Relaxed structures: P-3m1 HfS2(0001) on I41/amd TaBO4(100)

6 cells of HfS2(0001) on 2 of TaBO4(100), with [1-100] along [010]; the film is strained by +0.8% and −1.3% in the plane and +0.5% along its normal. The learned potential PET-MAD placed the film on the substrate, for up to three pairs of terminations. DFT then relaxed up to 6 Å on each side of the interface, with the rest of the substrate held and the rest of the film rigid, and the same atoms of each slab alone.

The interface (24 B, 24 Hf, 96 O, 48 S and 24 Ta atoms), relaxed in r2SCAN+rVV10:
216
Lattice="0 6.2031 0 -10.9728 0 0 0 0 56" pbc="T T F"
O -5.777 0 7.595
O -0.29 0 7.595
O -6.567 3.1 7.594
O -1.08 3.1 7.594
O -7.854 1.083 8.546
O -2.368 1.083 8.546
O -9.975 2.015 8.543
O -4.489 2.015 8.543
O -9.976 4.185 8.541
O -4.489 4.185 8.541
O -7.853 5.117 8.545
O -2.366 5.117 8.545
B -5.508 3.099 8.552
B -0.021 3.099 8.552
B -6.835 6.201 8.553
B -1.348 6.201 8.553
Ta -8.14 3.101 8.727
Ta -2.653 3.101 8.727
Ta -9.689 6.201 8.728
Ta -4.203 6.201 8.728
O -6.396 3.1 9.828
O -0.909 3.1 9.828
O -5.947 6.202 9.827
O -0.46 6.202 9.827
O -8.626 3.103 10.679
O -3.14 3.103 10.679
O -9.203 6.202 10.68
O -3.717 6.202 10.68
Ta -5.496 0 11.795
Ta -0.01 0 11.795
O -7.279 1.11 11.803
O -1.793 1.11 11.803
O -10.55 1.991 11.805
O -5.064 1.991 11.805
B -9.596 3.101 11.8
Ta -6.847 3.101 11.795
B -4.11 3.101 11.8
Ta -1.361 3.101 11.795
O -10.551 4.211 11.805
O -5.064 4.211 11.805
O -7.28 5.092 11.804
O -1.793 5.092 11.804
B -8.233 6.202 11.799
B -2.747 6.202 11.799
O -9.191 0 12.907
O -3.704 0 12.907
O -8.64 3.102 12.907
O -3.154 3.102 12.907
O -5.897 0 13.787
O -0.411 0 13.787
O -6.447 3.102 13.787
O -0.961 3.102 13.787
Ta -9.601 0 14.898
B -6.858 0 14.898
Ta -4.115 0 14.898
B -1.372 0 14.898
O -7.819 1.111 14.898
O -2.333 1.111 14.898
O -10.012 1.991 14.898
O -4.526 1.991 14.898
Ta -8.23 3.102 14.898
B -5.486 3.102 14.898
Ta -2.743 3.102 14.898
B 0 3.102 14.898
O -10.012 4.212 14.898
O -4.526 4.212 14.898
O -7.819 5.093 14.898
O -2.333 5.093 14.898
O -5.897 0 16.008
O -0.411 0 16.008
O -6.447 3.102 16.008
O -0.961 3.102 16.008
O -9.191 0 16.889
O -3.704 0 16.889
O -8.64 3.102 16.889
O -3.154 3.102 16.889
B -8.23 0 17.999
Ta -5.486 0 17.999
B -2.743 0 17.999
Ta 0 0 17.999
O -7.269 1.111 17.999
O -1.782 1.111 17.999
O -10.562 1.991 17.999
O -5.076 1.991 17.999
B -9.601 3.102 17.999
Ta -6.858 3.102 17.999
B -4.115 3.102 17.999
Ta -1.372 3.102 17.999
O -10.562 4.212 17.999
O -5.076 4.212 17.999
O -7.269 5.093 17.999
O -1.782 5.093 17.999
O -9.191 0 19.11
O -3.704 0 19.11
O -8.64 3.102 19.11
O -3.154 3.102 19.11
O -5.897 0 19.99
O -0.411 0 19.99
O -6.447 3.102 19.99
O -0.961 3.102 19.99
B -1.368 0 21.096
O -7.81 1.11 21.098
O -2.321 1.111 21.093
O -10.022 1.989 21.097
O -4.536 1.988 21.093
Ta -8.241 3.101 21.1
B -5.489 3.1 21.094
Ta -2.754 3.1 21.101
B -0.004 3.101 21.096
O -10.023 4.213 21.093
O -4.535 4.212 21.098
O -7.809 5.09 21.093
O -2.322 5.09 21.097
Ta -9.591 6.202 21.101
B -6.855 6.201 21.094
Ta -4.103 6.202 21.1
O -0.391 0.001 22.22
O -6.468 3.097 22.217
O -0.981 3.102 22.22
O -5.876 6.198 22.217
O -3.653 0.012 23.068
O -8.691 3.113 23.068
O -3.203 3.083 23.069
O -9.141 6.185 23.069
Ta -10.896 0.001 24.177
Ta -6.931 3.091 24.172
Ta -1.448 3.102 24.177
Ta -5.413 6.192 24.172
O -7.229 1.075 24.314
O -10.602 2.017 24.321
B -9.579 3.097 24.324
B -4.093 3.097 24.323
O -5.115 4.177 24.314
O -1.742 5.118 24.321
B -8.251 6.198 24.323
B -2.765 6.198 24.324
O -1.741 1.08 24.368
O -5.117 2.011 24.365
O -10.603 4.182 24.368
O -7.227 5.113 24.365
O -9.305 0.01 25.286
O -8.52 3.075 25.282
O -3.039 3.112 25.286
O -3.824 6.178 25.283
S -10.749 1.425 27.828
S -7.061 1.418 27.812
S -5.254 4.519 27.813
S -1.565 4.526 27.827
S -3.404 1.439 27.861
S -8.91 4.541 27.862
Hf -3.414 5.556 29.25
Hf -5.234 2.439 29.278
Hf -1.593 2.449 29.301
Hf -8.9 2.455 29.25
Hf -7.079 5.541 29.278
Hf -10.721 5.551 29.301
S -8.893 0.392 30.719
S -5.243 0.362 30.711
S -1.592 0.363 30.725
S -10.722 3.465 30.725
S -7.071 3.463 30.711
S -3.421 3.494 30.719
S -10.729 1.379 33.72
S -7.071 1.379 33.72
S -3.414 1.379 33.72
S -8.9 4.481 33.72
S -5.242 4.481 33.72
S -1.585 4.481 33.72
Hf -8.9 2.403 35.162
Hf -5.242 2.403 35.162
Hf -1.585 2.403 35.162
Hf -10.729 5.505 35.162
Hf -7.071 5.505 35.162
Hf -3.414 5.505 35.162
S -8.9 0.326 36.603
S -5.242 0.326 36.603
S -1.585 0.326 36.603
S -10.729 3.428 36.603
S -7.071 3.428 36.603
S -3.414 3.428 36.603
S -10.729 1.379 39.632
S -7.071 1.379 39.632
S -3.414 1.379 39.632
S -8.9 4.481 39.632
S -5.242 4.481 39.632
S -1.585 4.481 39.632
Hf -8.9 2.403 41.074
Hf -5.242 2.403 41.074
Hf -1.585 2.403 41.074
Hf -10.729 5.505 41.074
Hf -7.071 5.505 41.074
Hf -3.414 5.505 41.074
S -8.9 0.326 42.515
S -5.242 0.326 42.515
S -1.585 0.326 42.515
S -10.729 3.428 42.515
S -7.071 3.428 42.515
S -3.414 3.428 42.515
S -10.733 1.342 45.525
S -7.075 1.342 45.525
S -3.417 1.342 45.525
S -8.904 4.443 45.525
S -5.246 4.443 45.525
S -1.589 4.443 45.525
Hf -8.906 2.359 46.965
Hf -5.248 2.359 46.965
Hf -1.591 2.359 46.965
Hf -10.735 5.46 46.965
Hf -7.077 5.46 46.965
Hf -3.419 5.46 46.965
S -8.902 0.286 48.406
S -5.244 0.286 48.406
S -1.587 0.286 48.406
S -10.731 3.388 48.406
S -7.073 3.388 48.406
S -3.415 3.388 48.406

The strained slab of P-3m1 HfS2(0001) alone (24 Hf and 48 S atoms), relaxed in r2SCAN+rVV10:
72
Lattice="0 6.2031 0 -10.9728 0 0 0 0 33.6" pbc="T T F"
S -10.731 1.386 6.516
S -7.073 1.386 6.516
S -3.416 1.386 6.516
S -8.902 4.487 6.516
S -5.244 4.487 6.516
S -1.587 4.487 6.516
Hf -8.901 2.408 7.957
Hf -5.243 2.408 7.957
Hf -1.586 2.408 7.957
Hf -10.73 5.51 7.957
Hf -7.072 5.51 7.957
Hf -3.414 5.51 7.957
S -8.902 0.33 9.395
S -5.245 0.33 9.395
S -1.587 0.33 9.395
S -10.731 3.432 9.395
S -7.074 3.432 9.395
S -3.416 3.432 9.395
S -10.729 1.352 12.397
S -7.071 1.352 12.397
S -3.413 1.352 12.397
S -8.9 4.454 12.397
S -5.242 4.454 12.397
S -1.585 4.454 12.397
Hf -8.9 2.376 13.839
Hf -5.242 2.376 13.839
Hf -1.585 2.376 13.839
Hf -10.729 5.477 13.839
Hf -7.071 5.477 13.839
Hf -3.413 5.477 13.839
S -8.9 0.299 15.281
S -5.242 0.299 15.281
S -1.585 0.299 15.281
S -10.729 3.4 15.281
S -7.071 3.4 15.281
S -3.413 3.4 15.281
S -10.729 1.352 18.309
S -7.071 1.352 18.309
S -3.413 1.352 18.309
S -8.9 4.454 18.309
S -5.242 4.454 18.309
S -1.585 4.454 18.309
Hf -8.9 2.376 19.751
Hf -5.242 2.376 19.751
Hf -1.585 2.376 19.751
Hf -10.729 5.477 19.751
Hf -7.071 5.477 19.751
Hf -3.413 5.477 19.751
S -8.9 0.299 21.193
S -5.242 0.299 21.193
S -1.585 0.299 21.193
S -10.729 3.4 21.193
S -7.071 3.4 21.193
S -3.413 3.4 21.193
S -10.732 1.314 24.203
S -7.075 1.314 24.203
S -3.417 1.314 24.203
S -8.904 4.415 24.203
S -5.246 4.415 24.203
S -1.588 4.415 24.203
Hf -8.905 2.331 25.643
Hf -5.248 2.331 25.643
Hf -1.59 2.331 25.643
Hf -10.734 5.433 25.643
Hf -7.077 5.433 25.643
Hf -3.419 5.433 25.643
S -8.902 0.259 27.083
S -5.244 0.259 27.083
S -1.586 0.259 27.083
S -10.73 3.36 27.083
S -7.073 3.36 27.083
S -3.415 3.36 27.083
